Relaxed point defects in CsAuCd2 (R3m)

Each is one defect in a periodic cell, named by the atoms that it adds and removes. Nearby atoms may have rearranged, and its site needn't be the most stable one. Unless it was free, the lattice is the bulk crystal's, which may come from another functional.

One Cd vacancy (Au12Cd23Cs12), relaxed in r2SCAN:
47
Lattice="-9.7921 0 0 4.896 -8.4802 0 -14.6881 8.4802 19.9949" pbc="T T T"
Cd -2.451 -7.069 2.97
Cd 2.451 -7.069 2.97
Cd -4.896 -2.827 3.018
Cd 0 -2.823 2.97
Cd -4.896 -5.657 3.549
Cd 0 -5.653 3.51
Cd -7.347 -1.411 3.549
Cd -2.445 -1.411 3.549
Au -7.345 -4.241 3.632
Au -2.447 -4.241 3.632
Au -9.792 0 3.578
Au -4.896 0.001 3.632
Cs -9.792 -2.827 6.681
Cs -4.896 -2.827 6.701
Cs -12.24 1.413 6.681
Cs -7.344 1.413 6.681
Cd -12.241 -1.414 9.726
Cd -7.344 -1.414 9.726
Cd -14.688 2.827 9.687
Cd -9.792 2.827 9.726
Au -4.896 -2.827 10.349
Cd -14.688 0 10.274
Cd -9.792 0 10.269
Cd -17.136 4.24 10.274
Cd -12.24 4.24 10.274
Au -9.792 -2.828 10.355
Au -12.241 1.414 10.355
Au -7.343 1.414 10.355
Cs -14.688 2.827 13.338
Cs -12.192 -1.386 13.458
Cs -7.392 -1.386 13.458
Cs -9.792 2.772 13.458
Cd -14.688 0.041 16.29
Cd -17.101 4.22 16.29
Cd -12.276 4.22 16.29
Cd -19.584 5.653 16.67
Cd -17.247 1.349 16.946
Cd -12.129 1.349 16.946
Cd -14.688 5.782 16.946
Au -14.688 2.827 16.955
Au -19.584 2.868 17.101
Au -21.997 7.046 17.101
Au -17.172 7.046 17.101
Cs -9.792 0 19.765
Cs -22.014 4.251 19.974
Cs -17.154 4.251 19.974
Cs -19.584 8.459 19.974
